Relaxed structures: Fm-3m CaO(100) on P42/mnm SnO2(100)

4 cells of CaO(100) on 3 of SnO2(100), with [001] along [010]; the film is strained by +0.3% and −0.9% in the plane and +0.4% along its normal. The learned potential PET-MAD placed the film on the substrate, for up to three pairs of terminations. DFT then relaxed up to 6 Å on each side of the interface, with the rest of the substrate held and the rest of the film rigid, and the same atoms of each slab alone.

The interface (32 Ca, 80 O and 24 Sn atoms), relaxed in r2SCAN+rVV10:
136
Lattice="0 4.7519 0 -9.6145 0 0 0 0 51.2" pbc="T T F"
O -6.41 1.725 6.57
O -3.206 1.725 6.57
O -0.001 1.725 6.57
Sn -8.013 2.321 7.604
Sn -4.808 2.321 7.604
Sn -1.603 2.321 7.604
O -6.41 3.425 8.463
O -3.205 3.425 8.463
O 0 3.425 8.463
O -8.013 0.973 9.121
O -4.809 0.973 9.121
O -1.604 0.973 9.121
Sn -6.411 0.005 10.006
Sn -3.206 0.005 10.006
Sn -0.001 0.005 10.006
O -8.013 3.822 10.913
O -4.809 3.822 10.913
O -1.604 3.822 10.913
O -6.41 1.451 11.465
O -3.205 1.451 11.465
O 0 1.451 11.465
Sn -8.012 2.376 12.378
Sn -4.807 2.376 12.378
Sn -1.602 2.376 12.378
O -6.41 3.3 13.301
O -3.205 3.3 13.301
O 0 3.3 13.301
O -8.012 0.923 13.83
O -4.807 0.923 13.83
O -1.602 0.923 13.83
Sn -6.41 0 14.754
Sn -3.205 0 14.754
Sn 0 0 14.754
O -8.012 3.828 15.677
O -4.807 3.828 15.677
O -1.602 3.828 15.677
O -6.41 1.452 16.206
O -3.205 1.452 16.206
O 0 1.452 16.206
Sn -8.012 2.376 17.13
Sn -4.807 2.376 17.13
Sn -1.602 2.376 17.13
O -6.41 3.3 18.053
O -3.205 3.3 18.053
O 0 3.3 18.053
O -8.012 0.923 18.582
O -4.807 0.923 18.582
O -1.602 0.923 18.582
Sn -6.41 0 19.506
Sn -3.205 0 19.506
Sn 0 0 19.506
O -8.012 3.823 20.431
O -4.801 3.833 20.433
O -1.608 3.833 20.433
O -9.614 1.437 20.981
O -6.41 1.437 20.981
O -3.205 1.455 20.972
Sn -8.011 2.364 21.886
Sn -4.8 2.386 21.882
Sn -1.609 2.385 21.882
O -6.403 3.337 22.771
O -0.005 3.336 22.768
O -3.204 3.337 22.853
O -4.821 1.036 23.408
O -1.586 1.037 23.411
O -8.012 1.042 23.476
Sn -3.204 0.026 24.312
Sn -9.604 4.664 24.275
Sn -6.419 4.669 24.276
O -8.011 3.872 25.231
O -4.816 4.237 25.427
O -1.592 4.224 25.422
Ca -7.986 3.002 27.687
O -7.984 0.647 27.816
Ca -5.553 0.583 27.787
O -3.178 0.649 27.83
Ca -0.802 0.583 27.789
Ca -3.176 3.01 27.758
O -5.595 2.941 27.888
O -0.76 2.942 27.887
Ca -7.984 0.616 30.149
O -5.575 0.599 30.168
Ca -3.178 0.618 30.175
O -0.78 0.599 30.167
O -7.985 2.995 30.17
Ca -5.593 2.978 30.175
O -3.177 2.996 30.154
Ca -0.762 2.978 30.175
O -7.985 0.61 32.562
Ca -5.581 0.61 32.562
O -3.177 0.61 32.562
Ca -0.774 0.61 32.562
Ca -7.985 2.986 32.562
O -5.581 2.986 32.562
Ca -3.177 2.986 32.562
O -0.774 2.986 32.562
Ca -7.985 0.61 34.967
O -5.581 0.61 34.967
Ca -3.177 0.61 34.967
O -0.774 0.61 34.967
O -7.985 2.986 34.967
Ca -5.581 2.986 34.967
O -3.177 2.986 34.967
Ca -0.774 2.986 34.967
O -7.985 0.61 37.373
Ca -5.581 0.61 37.373
O -3.177 0.61 37.373
Ca -0.774 0.61 37.373
Ca -7.985 2.986 37.373
O -5.581 2.986 37.373
Ca -3.177 2.986 37.373
O -0.774 2.986 37.373
Ca -7.985 0.61 39.779
O -5.581 0.61 39.779
Ca -3.177 0.61 39.779
O -0.774 0.61 39.779
O -7.985 2.986 39.779
Ca -5.581 2.986 39.779
O -3.177 2.986 39.779
Ca -0.774 2.986 39.779
O -7.986 0.609 42.163
Ca -5.579 0.609 42.173
O -3.178 0.609 42.163
Ca -0.772 0.609 42.173
Ca -7.983 2.985 42.173
O -5.582 2.985 42.163
Ca -3.176 2.985 42.173
O -0.775 2.985 42.163
Ca -7.984 0.608 44.543
O -5.581 0.607 44.512
Ca -3.176 0.608 44.543
O -0.774 0.607 44.512
O -7.985 2.983 44.512
Ca -5.58 2.983 44.543
O -3.178 2.983 44.512
Ca -0.773 2.983 44.543

The strained slab of Fm-3m CaO(100) alone (32 Ca and 32 O atoms), relaxed in r2SCAN+rVV10:
64
Lattice="0 4.7519 0 -9.6145 0 0 0 0 30.24" pbc="T T F"
O -7.983 0.609 6.779
Ca -5.579 0.609 6.757
O -3.176 0.609 6.779
Ca -0.772 0.609 6.757
Ca -7.983 2.985 6.757
O -5.58 2.985 6.779
Ca -3.176 2.985 6.757
O -0.772 2.985 6.779
Ca -7.983 0.61 9.121
O -5.579 0.61 9.111
Ca -3.176 0.61 9.121
O -0.772 0.61 9.111
O -7.983 2.986 9.111
Ca -5.579 2.986 9.121
O -3.176 2.986 9.111
Ca -0.772 2.986 9.121
O -7.983 0.61 11.512
Ca -5.579 0.61 11.512
O -3.176 0.61 11.512
Ca -0.772 0.61 11.512
Ca -7.983 2.986 11.512
O -5.579 2.986 11.512
Ca -3.176 2.986 11.512
O -0.772 2.986 11.512
Ca -7.983 0.61 13.918
O -5.579 0.61 13.918
Ca -3.176 0.61 13.918
O -0.772 0.61 13.918
O -7.983 2.986 13.918
Ca -5.579 2.986 13.918
O -3.176 2.986 13.918
Ca -0.772 2.986 13.918
O -7.983 0.61 16.323
Ca -5.579 0.61 16.323
O -3.176 0.61 16.323
Ca -0.772 0.61 16.323
Ca -7.983 2.986 16.323
O -5.579 2.986 16.323
Ca -3.176 2.986 16.323
O -0.772 2.986 16.323
Ca -7.983 0.61 18.729
O -5.579 0.61 18.729
Ca -3.176 0.61 18.729
O -0.772 0.61 18.729
O -7.983 2.986 18.729
Ca -5.579 2.986 18.729
O -3.176 2.986 18.729
Ca -0.772 2.986 18.729
O -7.984 0.61 21.113
Ca -5.578 0.61 21.123
O -3.177 0.61 21.113
Ca -0.771 0.61 21.123
Ca -7.982 2.986 21.123
O -5.58 2.986 21.113
Ca -3.174 2.986 21.123
O -0.773 2.986 21.113
Ca -7.982 0.608 23.493
O -5.58 0.607 23.462
Ca -3.175 0.608 23.493
O -0.773 0.607 23.462
O -7.984 2.983 23.462
Ca -5.578 2.984 23.493
O -3.176 2.983 23.462
Ca -0.771 2.984 23.493
